Relaxed structures: amorphous As25Ge14Se48.2Te12.8

A learned potential made each cell by melting and quenching, and set its density. DFT then relaxed only the atoms.

A cell of the glass (As20Ge11Se38Te10), relaxed in r2SCAN-D3:
79
Lattice="13.5982 0 0 0 13.5982 0 0 0 13.5982" pbc="T T T"
Ge 2.449 10.5 0.096
As 8.117 0.988 0.163
As 7.031 3.302 0.215
Ge 12.511 0.755 0.39
Se 10.172 5.55 0.431
Se 0.735 8.957 0.57
Se 4.785 2.619 0.748
As 4.162 7.416 0.7
Se 2.071 12.773 0.668
Ge 10.826 3.412 1.237
Se 4.288 9.745 1.373
Se 13.072 3.02 1.484
As 12.731 11.378 2.247
Se 11.366 13.335 2.381
Se 7.638 4.023 2.473
As 11.16 8.421 2.8
Te 8.57 8.635 2.785
Te 5.312 6.57 2.876
As 1.078 12.826 2.895
Se 9.472 2.663 3.036
Se 1.265 5.418 3.559
Se 0.544 8.852 4.156
Se 5.771 0.554 4.267
Se 11.316 6.501 4.258
Se 2.601 11.602 4.289
As 12.112 10.135 4.361
Ge 3.35 5.949 4.495
Se 5.876 10.631 4.695
As 9.192 12.205 4.842
As 13.525 6.716 5.194
Ge 7.653 9.168 5.193
Ge 3.674 13.505 5.217
Se 4.668 4.099 5.328
Se 1.997 1.588 5.395
As 6.872 12.579 5.773
Te 3.058 7.819 6.303
Te 10.276 0.454 6.363
Te 7.014 6.921 6.383
Se 9.184 10.403 6.518
As 12.545 12.769 6.667
As 9.728 4.913 6.814
Ge 3.351 2.867 6.894
Se 12.07 4.669 7.513
Se 4.086 12.888 7.469
As 4.69 6.323 7.656
As 9.692 7.167 7.913
As 0.047 0.99 8.142
Se 4.775 1.427 8.202
Se 2.004 4.261 8.288
Se 12.124 6.884 8.335
Se 11.885 11.187 8.341
Te 8.455 3.359 8.471
Se 1.325 13.011 9.459
Te 8.69 13.097 9.829
Se 11.98 1.175 9.866
Se 4.13 7.156 9.869
Se 6.885 9.588 9.872
Ge 12.705 12.532 10.137
Te 8.335 6.697 10.174
Ge 3.257 4.947 10.27
Se 1.127 9.049 10.488
Se 9.303 4.37 10.636
As 8.984 10.601 10.637
Se 5.262 3.717 10.659
Te 13.074 4.76 11.19
Se 2.744 10.574 11.282
As 7.292 1.014 11.368
Se 5.16 13.516 11.639
Se 1.91 2.17 11.847
Ge 4.248 2.071 12.096
Se 11.284 8.004 12.11
Ge 13.122 9.447 12.184
As 6.19 9.646 12.201
As 1.813 4.535 12.286
Se 12.139 11.626 12.269
Se 8.252 10.703 12.924
Se 10.254 1.867 12.992
Te 6.529 7.162 13.111
As 12.382 6.2 13.285

A cell of the glass (As20Ge11Se38Te10), relaxed in r2SCAN-D3:
79
Lattice="13.5982 0 0 0 13.5982 0 0 0 13.5982" pbc="T T T"
As 10.469 0.46 0.139
Se 7.162 3.165 0.228
Se 1.9 0.753 0.669
Ge 8.742 4.887 0.65
Se 11.754 7.028 1.248
Se 0.307 3.806 1.636
Se 10.165 10.034 1.572
Se 12.185 13.319 1.723
Se 8.653 13.564 1.702
Se 10.297 3.509 1.768
Te 3.881 5.274 1.798
As 2.468 11.247 1.79
Se 7.959 6.702 1.962
Se 3.412 9.048 2.016
As 3.771 1.082 2.129
Se 4.557 12.369 2.114
Ge 12.013 4.989 2.413
As 1.418 7.76 2.622
Ge 10.352 12.167 2.619
Ge 11.539 8.691 2.937
Ge 6.185 5.582 3.006
Se 7.214 10.372 3.441
Se 0.082 9.601 3.451
Se 6.775 3.373 3.648
Ge 1.306 3.45 3.76
Se 2.15 1.215 3.986
As 3.186 4.92 4.281
Se 12.105 5.514 4.718
Se 2.024 6.962 4.818
Se 10.313 8.121 4.918
Ge 8.984 10.083 5.006
Se 10.433 11.976 4.968
Te 5.735 7.012 5.092
Te 11.647 1.888 5.455
Ge 6.05 10.86 5.476
As 2.915 12.145 5.506
As 7.957 3.769 5.703
As 13.399 3.777 5.696
Se 6.097 13.209 5.72
Se 3.898 9.964 5.853
As 7.907 6.241 6.29
Se 0.712 11.991 6.379
As 5.836 3.855 6.956
Se 7.678 9.937 6.984
As 4.187 13.526 7.148
As 13.199 8.968 7.37
Te 12.153 0.644 7.847
Se 11.11 9.913 8.122
Se 6.659 5.678 8.34
Se 6.27 1.97 8.411
As 1.006 10.754 8.466
Se 9.625 4.039 8.583
As 2.045 6.426 8.566
Te 1.898 2.017 8.706
Se 3.542 8.27 9.046
Se 4.443 11.989 9.041
Te 13.239 7.162 9.241
Ge 10.881 2.231 9.511
As 3.776 3.702 9.553
As 6.693 12.589 9.693
Ge 7.874 3.023 9.839
Te 12.447 11.423 9.798
Se 2.294 5.263 10.635
Te 7.539 10.211 10.55
Se 9.101 1.162 10.695
As 0.98 2.284 11.14
Te 12.307 3.49 11.267
Se 3.949 8.08 11.442
Se 0.31 13.565 11.557
Se 4.43 2.887 11.719
Ge 6.522 4.022 11.699
Te 6.807 6.626 11.785
As 4.663 10.241 11.982
Se 6.366 13.282 12.017
Se 9.287 5.805 12.137
As 2.626 13.286 12.216
Se 10.122 12.08 12.324
Se 2.404 10.942 12.851
As 7.819 11.512 12.86

A cell of the glass (As20Ge11Se38Te10), relaxed in r2SCAN-D3:
79
Lattice="13.5982 0 0 0 13.5982 0 0 0 13.5982" pbc="T T T"
Se 2.671 2.144 0.043
Te 0.906 10.625 0.277
Se 6.32 0.669 0.526
Se 10.891 8.754 0.565
Se 8.532 3.28 0.745
Ge 0.704 3.056 0.994
As 8.625 0.895 1.195
Se 12.434 1.585 1.186
Ge 10.628 11.011 1.338
Te 6.785 7.671 1.439
As 2.178 8.603 1.488
Se 8.297 11.265 1.73
Se 0.419 7.12 2.222
As 13.436 12.527 3.156
Se 0.759 3.772 3.256
As 6.36 9.252 3.437
Te 3.493 11.949 3.437
Ge 12.514 2.272 3.48
Se 10.395 3.234 3.47
Se 4.096 5.879 3.455
Se 11.376 11.334 3.565
Se 4.33 2.517 4.081
Se 7.474 4.905 4.242
Se 7.91 1.072 4.333
Se 1.3 10.964 4.299
As 13.212 8.027 4.36
Se 11.491 6.295 4.452
As 4.411 8.059 4.53
Se 8.352 8.82 4.671
Se 13.148 0.522 4.948
As 5.089 4.529 5.15
Ge 5.815 1.157 5.363
Ge 8.956 3.012 5.499
Ge 7.606 6.854 5.696
Se 1.323 6.979 5.771
Te 4.784 12.405 5.82
Se 5.424 7.354 6.547
Ge 11.07 6.31 6.828
Se 8.925 12.553 7.232
Se 6.365 2.039 7.506
As 10.847 0.382 7.65
Te 2.198 0.97 7.579
Se 8.796 6.406 7.641
Te 11.744 8.717 7.608
Ge 0.646 8.085 7.747
Se 11.745 4.31 7.833
Se 1.925 10.076 7.873
Se 7.072 9.934 8.015
Se 12.549 12.161 8.024
As 1.323 4.462 8.121
Se 3.749 4.587 8.431
Ge 4.233 2.268 8.533
Ge 9.442 3.479 8.692
As 8.505 11.382 9.274
Te 0.761 2.292 9.522
Se 10.488 1.327 9.748
Te 0.99 6.485 9.772
Te 5.999 8.853 10.048
As 1.527 10.489 10.198
As 13.31 12.32 10.221
As 6.699 4.896 10.281
Se 6.756 12.791 10.254
Se 3.135 12.232 10.422
Se 4.503 1.739 10.845
Se 9.023 4.789 10.891
Ge 5.213 11.154 10.996
As 6.808 2.578 11.07
Se 11.595 10.839 11.434
As 2.529 3.954 12.021
Se 5.938 6.138 12.302
Se 9.508 0.007 12.638
As 12.741 9.041 12.692
Se 0.333 4.663 12.935
Se 2.574 7.57 12.936
As 11.575 12.619 13.234
As 6.315 3.015 13.495
As 3.869 5.585 13.48
As 7.447 9.794 13.585
Te 5.042 10.833 13.555

A cell of the glass (As20Ge11Se39Te11), relaxed in r2SCAN-D3:
81
Lattice="13.7277 0 0 0 13.7277 0 0 0 13.7277" pbc="T T T"
As 3.651 8.352 0.05
As 5.598 1.187 0.119
Te 11.236 13.591 0.352
Se 4.406 10.576 0.637
Te 2.355 13.676 0.569
Se 8.2 9.663 0.939
As 10.711 9.739 1.02
Ge 9.067 1.156 1.103
Te 7.586 6.016 1.248
Se 0.18 6.69 1.421
Se 4.037 4.451 1.716
As 1.727 3.566 1.844
Se 7.748 13.346 2.324
As 7.216 3.666 2.351
As 11.743 6.627 2.578
Te 9.775 3.109 2.664
Ge 4.199 10.268 2.99
Se 1.903 1.574 3.113
Se 11.572 8.952 3.14
Ge 7.758 9.045 3.165
As 9.668 12.137 3.224
Se 8.702 6.835 3.432
Se 2.082 9.268 3.356
Se 0.04 12.12 3.433
As 12.588 0.5 3.614
Se 5.531 8.45 3.684
Te 4.382 12.627 4.031
Te 13.318 3.991 4.059
As 6.391 4.748 4.441
Se 8.305 10.791 4.686
Se 10.611 13.58 4.906
Te 4.713 2.744 5.065
As 0.276 1.71 5.297
Te 11.802 5.884 5.371
Ge 2.172 8.803 5.689
Se 2.925 6.55 5.819
As 0.255 11.766 5.799
Ge 2.767 12.037 5.98
Se 8.028 4.145 6.151
Se 13.676 9.431 6.261
Se 7.824 0.437 6.812
Ge 6.535 2.431 6.859
Se 3.663 10.074 7.005
Se 7.489 8.519 7.287
Se 2.934 0.245 7.354
Te 10.42 11.401 7.691
Se 12.911 1.328 7.771
Se 1.439 3.654 7.838
Se 11.225 4.377 7.757
Ge 2.221 5.869 7.962
Te 6.236 12.553 8.026
Ge 8 10.676 8.293
As 0.777 13.463 8.449
As 5.969 5.3 8.474
Ge 13.221 4.679 8.824
Se 0.368 6.936 8.894
Se 5.773 2.994 9.08
Se 10.774 7.663 9.444
Ge 8.426 7.879 9.371
Ge 11.253 9.996 9.688
Se 3.882 5.844 9.819
Se 13.599 10.294 9.865
Se 7.61 5.789 10.158
As 4.637 8.175 10.492
Te 1.617 1.244 10.587
Se 7.815 9.872 10.561
As 12.691 1.884 11.173
Se 13.155 4.212 11.195
Se 2.666 8.948 11.636
Se 5.136 0.214 11.661
Se 10.745 11.198 11.669
As 2.944 12.963 11.809
As 13.139 11.488 11.922
Se 5.567 7.43 12.567
Se 7.761 1.904 12.97
As 13.182 7.68 13.068
As 4.448 3.344 13.31
As 2.147 2.381 13.378
Se 10.805 7.766 13.408
Se 12.561 1.976 13.575
Se 0.089 9.973 13.7

A cell of the glass (As20Ge12Se39Te10), relaxed in r2SCAN-D3:
81
Lattice="13.7073 0 0 0 13.7073 0 0 0 13.7073" pbc="T T T"
Se 11.449 10.4 0.25
Ge 0.129 10.559 0.176
Ge 12.266 2.507 0.409
As 8.588 1.513 0.482
Ge 13.211 5.995 0.467
Se 5.888 12.996 0.667
Ge 0.223 13.35 1.298
Ge 11.385 8.379 1.396
Te 3.686 6.862 1.544
Se 2.057 1.095 1.711
As 6.308 6.293 1.729
Se 11.849 0.66 1.84
Se 13.437 4.078 1.777
Se 6.544 3.913 1.875
Se 13.624 7.733 2.081
As 3.654 9.47 2.114
Se 0.639 11.331 2.424
Se 6.022 9.459 2.467
Ge 6.49 11.766 2.585
Se 8.831 11.956 2.841
Se 9.584 8.009 2.935
As 5.303 1.365 3.805
Ge 9.353 10.043 4.163
Se 5.195 12.715 4.366
Te 2.732 4.313 4.451
Se 13.132 2.305 4.817
Se 11.54 10.472 4.937
As 3.108 1.78 4.988
As 0.15 4.583 4.979
Te 3.075 10.448 5.359
Se 1.261 8.607 5.45
Se 6.879 4.115 5.568
As 7.324 7.398 5.764
As 6.543 1.751 5.932
Se 7.689 9.788 5.868
Se 4.945 7.217 6.043
Se 10.266 4.047 6.068
Te 0.223 12.644 6.262
As 11.294 12.422 6.386
As 0.397 1.464 6.861
As 4.388 2.338 7.023
Te 11.69 7.794 7.001
As 4.24 9.125 7.325
Se 0.189 4.818 7.426
As 8.351 4.361 7.499
As 2.081 7.858 7.613
Ge 11.774 3.771 7.878
Se 8.013 6.72 7.967
Se 3.659 0.369 8.244
Se 12.211 1.495 8.385
As 10.035 9.367 8.372
Se 11.236 11.464 8.609
Se 0.646 9.411 8.856
As 12.182 6.837 9.378
Se 10.8 4.829 9.746
Se 2.305 3.47 9.841
Se 6.256 2.038 9.997
Ge 3.919 1.718 10.172
Te 4.222 6.7 10.407
Se 10.75 8.448 10.488
Te 2.029 10.655 10.557
Se 5.979 11.414 10.696
As 7.002 9.238 10.977
Te 6.781 4.118 11.452
Ge 2.568 5.064 11.61
Se 3.358 0.351 11.996
Se 0.403 6.091 11.955
Te 9.042 0.083 12.074
Se 13.664 2.212 12.21
As 5.303 8.015 12.396
Ge 7.26 12.035 12.603
As 1.881 9.164 12.709
Se 0.1 12.657 12.753
Te 10.071 3.31 13.03
Se 8.157 9.887 12.995
Ge 2.094 1.943 13.225
Se 7.15 6.585 13.197
As 6.385 2.573 13.55
Se 3.299 3.984 13.572
Se 10.989 6.585 13.599
Se 3.573 10.597 13.628

A cell of the glass (As20Ge11Se39Te10), relaxed in r2SCAN-D3:
80
Lattice="13.6586 0 0 0 13.6586 0 0 0 13.6586" pbc="T T T"
As 0.445 5.324 0.197
Se 10.186 2.397 0.368
Se 8.646 12.643 0.369
As 4.823 11.909 0.718
Te 12.979 12.873 0.681
As 2.697 9.297 0.866
As 12.378 9.181 0.99
Se 8.651 8.81 1.544
Se 6.59 5.121 1.787
Se 12.38 5.3 1.919
Te 0.311 1.367 1.988
Ge 6.367 2.799 1.977
Se 2.947 11.325 2.163
As 0.609 6.742 2.551
As 10.676 8.797 2.779
Se 8.246 1.678 2.917
Te 2.331 4.872 3.031
Se 4.699 2.054 3.517
Se 9.523 5.39 3.701
Ge 7.231 5.88 3.955
Te 10.284 11.114 3.97
Se 6.269 8.06 4.063
Se 6.399 12.201 4.187
As 13.319 0.615 4.435
Ge 6.574 0.873 4.384
Se 0.576 12.061 4.694
Te 0.726 4.073 5.143
Se 3.644 10.059 5.432
As 1.643 1.659 5.494
As 4.349 12.353 5.478
Ge 12.264 11.156 5.666
Te 10.577 6.227 5.828
As 10.258 0.421 5.863
Se 6.447 5.04 6.029
Se 11.187 2.664 6.119
Ge 5.442 7.191 6.097
Se 3.106 6.939 6.417
Se 6.83 1.628 6.635
Se 13.012 9.168 6.746
Se 8.432 0.084 7.37
As 9.789 4.196 7.367
Se 11.469 12.626 7.402
As 5.475 11.93 7.641
As 4.072 9.877 7.803
Se 6.128 8.524 7.921
Te 0.925 1.458 7.998
As 9.718 9.429 8.231
As 2.051 12.777 8.243
As 3.602 5.572 8.37
Se 1.283 5.097 8.646
As 12.082 9.772 8.935
Se 4.241 13.408 9.027
Se 11.531 4.426 9.054
Se 9.047 7.339 9.134
Te 8.743 11.188 9.998
Ge 10.939 6.438 10.238
Se 3.949 7.245 10.172
Se 12.82 7.888 10.203
Te 8.023 2.489 10.327
Se 0.992 12.432 10.386
Se 3.509 2.872 10.758
Te 6.924 4.942 10.772
Ge 1.725 4.442 10.888
Se 10.904 0.513 11.079
As 2.885 11.267 11.334
As 10.33 2.815 11.606
Se 7.662 9.666 11.698
Se 13.501 3.585 11.942
As 2.484 6.567 11.923
Ge 5.042 3.916 12.256
Se 10.211 6.143 12.512
Se 1.3 10.037 12.686
Se 3.611 13.115 12.7
Se 11.36 10.264 12.771
Ge 10.688 0.153 13.445
Se 5.821 2.01 13.485
Se 4.013 5.66 13.534
Se 4.846 9.635 13.48
Ge 9.094 10.39 13.466
Ge 12.21 6.897 13.606
